Relaxed structures: Fm-3m LiCl(100) on Cmcm BaZnOS(011)

9 cells of LiCl(100) on 2 of BaZnOS(011), with [01-3] along [100]; the film is strained by +0.8% and −4.6% in the plane and +1.5% along its normal. The learned potential PET-MAD placed the film on the substrate, for up to three pairs of terminations. DFT then relaxed up to 6 Å on each side of the interface, with the rest of the substrate held and the rest of the film rigid, and the same atoms of each slab alone.

The interface (28 Ba, 72 Cl, 72 Li, 28 O, 28 S and 28 Zn atoms), relaxed in r2SCAN+rVV10:
256
Lattice="-7.8639 0 0 -3.932 -14.2108 0 0 0 51.84" pbc="T T F"
S -9.828 -10.903 6.64
S -5.896 -10.903 6.64
Zn -7.862 -9.714 6.708
Zn -3.931 -9.714 6.708
Ba -7.863 -2.612 6.775
Ba -3.931 -2.612 6.775
O -5.9 -0.979 7.256
O -1.968 -0.979 7.256
S -5.896 -5.015 7.418
S -1.964 -5.015 7.418
O -7.863 -8.091 7.608
O -3.931 -8.091 7.608
Ba -7.863 -13.114 7.978
Ba -3.931 -13.114 7.978
Zn -7.863 -6.187 7.95
Zn -3.932 -6.187 7.95
Ba -9.829 -8.449 9.24
Ba -5.897 -8.449 9.24
Zn -5.899 -1.257 9.198
Zn -1.967 -1.257 9.198
S -7.865 -2.345 9.792
S -3.933 -2.345 9.792
O -9.834 -13.656 9.942
O -5.902 -13.656 9.942
O -7.865 -6.447 10.001
O -3.933 -6.447 10.001
S -7.864 -10.824 10.248
S -3.933 -10.824 10.248
Ba -5.898 -4.705 10.742
Ba -1.966 -4.705 10.742
Zn -9.831 -11.875 10.816
Zn -5.899 -11.875 10.816
Zn -7.864 -7.022 11.905
Zn -3.932 -7.022 11.905
Ba -7.864 -0.014 11.951
Ba -3.932 -0.014 11.951
S -9.83 -8.124 12.428
S -5.898 -8.124 12.428
O -9.83 -12.332 12.739
O -5.898 -12.332 12.739
O -7.864 -5.227 12.739
O -3.932 -5.227 12.739
S -5.898 -2.33 13.05
S -1.966 -2.33 13.05
Ba -7.864 -10.44 13.527
Ba -3.932 -10.44 13.527
Zn -7.864 -3.432 13.573
Zn -3.932 -3.432 13.573
Zn -9.83 -12.821 14.657
Zn -5.898 -12.821 14.657
Ba -5.898 -5.813 14.704
Ba -1.966 -5.813 14.704
S -7.864 -13.922 15.18
S -3.932 -13.922 15.18
O -9.83 -11.026 15.492
O -5.898 -11.026 15.492
O -7.864 -3.92 15.492
O -3.932 -3.92 15.492
S -7.864 -8.129 15.803
S -3.932 -8.129 15.803
Zn -9.83 -9.231 16.326
Zn -5.898 -9.231 16.326
Ba -5.898 -2.028 16.28
Ba -1.966 -2.028 16.28
Zn -7.864 -4.409 17.41
Zn -3.932 -4.409 17.41
Ba -7.864 -11.611 17.456
Ba -3.932 -11.611 17.456
S -5.898 -5.51 17.933
S -1.966 -5.51 17.933
O -9.83 -9.719 18.244
O -5.898 -9.719 18.244
O -7.864 -2.614 18.244
O -3.932 -2.614 18.244
S -9.83 -13.928 18.556
S -5.898 -13.928 18.556
Ba -7.864 -7.827 19.033
Ba -3.932 -7.827 19.033
Zn -7.864 -0.819 19.079
Zn -3.932 -0.819 19.079
Zn -9.839 -10.177 20.161
Zn -5.907 -10.173 20.168
Ba -1.955 -3.151 20.232
Ba -5.889 -3.144 20.234
S -7.879 -11.228 20.759
S -3.942 -11.226 20.752
O -9.828 -8.378 20.984
O -5.906 -8.38 21.004
O -7.84 -1.386 20.997
O -3.938 -1.376 20.995
S -7.841 -5.464 21.211
S -3.914 -5.471 21.158
Ba -5.926 -13.615 21.703
Zn -5.872 -6.553 21.747
Zn -1.951 -6.556 21.735
Ba -9.87 -13.634 21.752
Ba -7.874 -8.841 22.949
Ba -3.927 -8.87 22.988
Zn -7.894 -1.681 23.033
Zn -3.891 -1.656 23.023
O -7.865 -13.952 23.392
O -4.014 -13.986 23.396
S -1.959 -2.854 23.547
O -9.784 -6.969 23.64
O -5.838 -6.913 23.659
S -5.871 -2.725 23.713
Zn -4.072 -12.357 24.241
Zn -7.941 -12.29 24.179
Ba -3.844 -5.3 24.243
S -9.949 -11.191 24.338
S -5.986 -11.058 24.26
Ba -7.808 -5.308 24.328
Li -5.525 -2.047 26.11
Li -5.918 -10.376 26.685
Li -10.476 -11.668 26.869
Cl -6.741 -7.755 26.95
Cl -10.023 -14.112 27.019
Cl -3.567 -9.294 27.03
Cl -1.835 -6.101 26.991
Cl -7.871 -3.156 27.045
Cl -4.942 -4.755 27.123
Cl -3.111 -1.543 27.072
Cl -5.189 -12.657 27.175
Li -0.681 -0.77 27.173
Cl -8.217 -10.969 27.313
Li -9.046 -8.647 27.297
Li -7.616 -13.415 27.381
Li -4.422 -7.132 27.434
Li -2.337 -3.728 27.397
Li -7.259 -5.454 27.59
Li -10.079 -14.167 29.588
Li -5.205 -12.547 29.683
Cl -10.704 -11.773 29.733
Li -3.575 -9.479 29.708
Cl -9.022 -8.572 29.738
Li -3.145 -1.521 29.683
Cl -0.686 -0.757 29.716
Cl -7.658 -13.382 29.785
Li -8.302 -11.008 29.761
Cl -5.913 -10.179 29.781
Li -6.632 -7.909 29.817
Cl -4.217 -7.031 29.773
Li -1.832 -6.246 29.826
Cl -7.265 -5.482 29.85
Li -4.832 -4.602 29.77
Cl -2.427 -3.893 29.767
Li -7.805 -3.029 29.77
Cl -5.49 -2.313 29.799
Cl -10.081 -14.15 32.343
Li -7.678 -13.361 32.343
Cl -5.276 -12.571 32.343
Li -10.737 -11.782 32.343
Cl -8.334 -10.992 32.343
Li -5.931 -10.203 32.343
Cl -3.528 -9.413 32.343
Li -8.989 -8.624 32.343
Cl -6.586 -7.834 32.343
Li -4.183 -7.045 32.343
Cl -1.78 -6.255 32.343
Li -7.241 -5.466 32.343
Cl -4.839 -4.676 32.343
Li -2.436 -3.887 32.343
Cl -7.897 -3.097 32.343
Li -5.494 -2.308 32.343
Cl -3.091 -1.518 32.343
Li -0.688 -0.729 32.343
Li -10.081 -14.15 34.923
Cl -7.678 -13.361 34.923
Li -5.276 -12.571 34.923
Cl -10.737 -11.782 34.923
Li -8.334 -10.992 34.923
Cl -5.931 -10.203 34.923
Li -3.528 -9.413 34.923
Cl -8.989 -8.624 34.923
Li -6.586 -7.834 34.923
Cl -4.183 -7.045 34.923
Li -1.78 -6.255 34.923
Cl -7.241 -5.466 34.923
Li -4.839 -4.676 34.923
Cl -2.436 -3.887 34.923
Li -7.897 -3.097 34.923
Cl -5.494 -2.308 34.923
Li -3.091 -1.518 34.923
Cl -0.688 -0.729 34.923
Cl -10.081 -14.15 37.503
Li -7.678 -13.361 37.503
Cl -5.276 -12.571 37.503
Li -10.737 -11.782 37.503
Cl -8.334 -10.992 37.503
Li -5.931 -10.203 37.503
Cl -3.528 -9.413 37.503
Li -8.989 -8.624 37.503
Cl -6.586 -7.834 37.503
Li -4.183 -7.045 37.503
Cl -1.78 -6.255 37.503
Li -7.241 -5.466 37.503
Cl -4.839 -4.676 37.503
Li -2.436 -3.887 37.503
Cl -7.897 -3.097 37.503
Li -5.494 -2.308 37.503
Cl -3.091 -1.518 37.503
Li -0.688 -0.729 37.503
Li -10.081 -14.15 40.083
Cl -7.678 -13.361 40.083
Li -5.276 -12.571 40.083
Cl -10.737 -11.782 40.083
Li -8.334 -10.992 40.083
Cl -5.931 -10.203 40.083
Li -3.528 -9.413 40.083
Cl -8.989 -8.624 40.083
Li -6.586 -7.834 40.083
Cl -4.183 -7.045 40.083
Li -1.78 -6.255 40.083
Cl -7.241 -5.466 40.083
Li -4.839 -4.676 40.083
Cl -2.436 -3.887 40.083
Li -7.897 -3.097 40.083
Cl -5.494 -2.308 40.083
Li -3.091 -1.518 40.083
Cl -0.688 -0.729 40.083
Cl -10.082 -14.151 42.633
Cl -5.276 -12.572 42.633
Cl -8.334 -10.993 42.633
Cl -3.529 -9.414 42.633
Cl -6.587 -7.835 42.633
Cl -1.781 -6.256 42.633
Cl -4.839 -4.677 42.633
Cl -7.897 -3.098 42.633
Cl -3.092 -1.519 42.633
Li -7.669 -13.355 42.701
Li -10.727 -11.776 42.701
Li -5.921 -10.197 42.701
Li -8.979 -8.618 42.701
Li -4.174 -7.039 42.701
Li -7.232 -5.46 42.701
Li -2.426 -3.881 42.701
Li -5.484 -2.302 42.701
Li -0.679 -0.723 42.701
Li -10.078 -14.146 45.082
Li -5.272 -12.567 45.082
Li -8.33 -10.988 45.082
Li -3.524 -9.409 45.082
Li -6.583 -7.83 45.082
Li -1.777 -6.251 45.082
Li -4.835 -4.672 45.082
Li -7.893 -3.093 45.082
Li -3.087 -1.514 45.082
Cl -7.676 -13.36 45.265
Cl -10.734 -11.781 45.265
Cl -5.928 -10.202 45.265
Cl -8.987 -8.623 45.265
Cl -4.181 -7.044 45.265
Cl -7.239 -5.465 45.265
Cl -2.433 -3.886 45.265
Cl -5.492 -2.307 45.265
Cl -0.686 -0.728 45.265

The strained slab of Fm-3m LiCl(100) alone (72 Cl and 72 Li atoms), relaxed in r2SCAN+rVV10:
144
Lattice="-7.8639 0 0 -3.932 -14.2108 0 0 0 32" pbc="T T F"
Cl -10.075 -14.151 6.945
Cl -5.27 -12.573 6.947
Cl -8.327 -10.995 6.945
Cl -3.519 -9.415 6.947
Cl -6.579 -7.834 6.948
Cl -1.772 -6.258 6.945
Cl -4.831 -4.679 6.942
Cl -7.89 -3.099 6.945
Cl -3.087 -1.522 6.944
Li -7.674 -13.362 7.139
Li -10.725 -11.778 7.14
Li -5.92 -10.201 7.141
Li -8.978 -8.622 7.14
Li -4.18 -7.043 7.137
Li -7.234 -5.466 7.141
Li -2.421 -3.886 7.137
Li -5.488 -2.307 7.131
Li -0.682 -0.726 7.142
Li -10.073 -14.149 9.494
Li -5.27 -12.572 9.495
Li -8.327 -10.994 9.495
Li -3.521 -9.414 9.498
Li -6.58 -7.835 9.507
Li -1.775 -6.256 9.495
Li -4.83 -4.679 9.493
Li -7.89 -3.098 9.502
Li -3.085 -1.518 9.496
Cl -7.671 -13.363 9.581
Cl -10.731 -11.785 9.582
Cl -5.925 -10.206 9.582
Cl -8.983 -8.627 9.582
Cl -4.175 -7.048 9.583
Cl -7.236 -5.469 9.582
Cl -2.43 -3.889 9.582
Cl -5.487 -2.311 9.584
Cl -0.682 -0.73 9.583
Cl -10.075 -14.153 12.136
Li -7.672 -13.364 12.136
Cl -5.269 -12.574 12.136
Li -10.73 -11.784 12.136
Cl -8.328 -10.995 12.136
Li -5.925 -10.206 12.136
Cl -3.522 -9.416 12.136
Li -8.983 -8.627 12.136
Cl -6.58 -7.837 12.136
Li -4.177 -7.048 12.136
Cl -1.774 -6.258 12.136
Li -7.235 -5.469 12.136
Cl -4.832 -4.679 12.136
Li -2.43 -3.89 12.136
Cl -7.891 -3.1 12.136
Li -5.488 -2.311 12.136
Cl -3.085 -1.521 12.136
Li -0.682 -0.732 12.136
Li -10.075 -14.153 14.716
Cl -7.672 -13.364 14.716
Li -5.269 -12.574 14.716
Cl -10.73 -11.784 14.716
Li -8.328 -10.995 14.716
Cl -5.925 -10.206 14.716
Li -3.522 -9.416 14.716
Cl -8.983 -8.627 14.716
Li -6.58 -7.837 14.716
Cl -4.177 -7.048 14.716
Li -1.774 -6.258 14.716
Cl -7.235 -5.469 14.716
Li -4.832 -4.679 14.716
Cl -2.43 -3.89 14.716
Li -7.891 -3.1 14.716
Cl -5.488 -2.311 14.716
Li -3.085 -1.521 14.716
Cl -0.682 -0.732 14.716
Cl -10.075 -14.153 17.296
Li -7.672 -13.364 17.296
Cl -5.269 -12.574 17.296
Li -10.73 -11.784 17.296
Cl -8.328 -10.995 17.296
Li -5.925 -10.206 17.296
Cl -3.522 -9.416 17.296
Li -8.983 -8.627 17.296
Cl -6.58 -7.837 17.296
Li -4.177 -7.048 17.296
Cl -1.774 -6.258 17.296
Li -7.235 -5.469 17.296
Cl -4.832 -4.679 17.296
Li -2.43 -3.89 17.296
Cl -7.891 -3.1 17.296
Li -5.488 -2.311 17.296
Cl -3.085 -1.521 17.296
Li -0.682 -0.732 17.296
Li -10.075 -14.153 19.875
Cl -7.672 -13.364 19.875
Li -5.269 -12.574 19.875
Cl -10.73 -11.784 19.875
Li -8.328 -10.995 19.875
Cl -5.925 -10.206 19.875
Li -3.522 -9.416 19.875
Cl -8.983 -8.627 19.875
Li -6.58 -7.837 19.875
Cl -4.177 -7.048 19.875
Li -1.774 -6.258 19.875
Cl -7.235 -5.469 19.875
Li -4.832 -4.679 19.875
Cl -2.43 -3.89 19.875
Li -7.891 -3.1 19.875
Cl -5.488 -2.311 19.875
Li -3.085 -1.521 19.875
Cl -0.682 -0.732 19.875
Cl -10.076 -14.154 22.426
Cl -5.27 -12.575 22.426
Cl -8.328 -10.996 22.426
Cl -3.523 -9.417 22.426
Cl -6.581 -7.838 22.426
Cl -1.775 -6.259 22.426
Cl -4.833 -4.68 22.426
Cl -7.891 -3.101 22.426
Cl -3.086 -1.522 22.426
Li -7.663 -13.358 22.494
Li -10.721 -11.779 22.494
Li -5.915 -10.2 22.494
Li -8.973 -8.621 22.494
Li -4.168 -7.042 22.494
Li -7.226 -5.463 22.494
Li -2.42 -3.884 22.494
Li -5.478 -2.305 22.494
Li -0.673 -0.726 22.494
Li -10.071 -14.149 24.874
Li -5.266 -12.57 24.874
Li -8.324 -10.991 24.874
Li -3.518 -9.412 24.874
Li -6.576 -7.833 24.874
Li -1.771 -6.254 24.874
Li -4.829 -4.675 24.874
Li -7.887 -3.096 24.874
Li -3.081 -1.517 24.874
Cl -7.67 -13.363 25.058
Cl -10.728 -11.784 25.058
Cl -5.922 -10.205 25.058
Cl -8.98 -8.626 25.058
Cl -4.175 -7.047 25.058
Cl -7.233 -5.468 25.058
Cl -2.427 -3.889 25.058
Cl -5.485 -2.31 25.058
Cl -0.68 -0.731 25.058
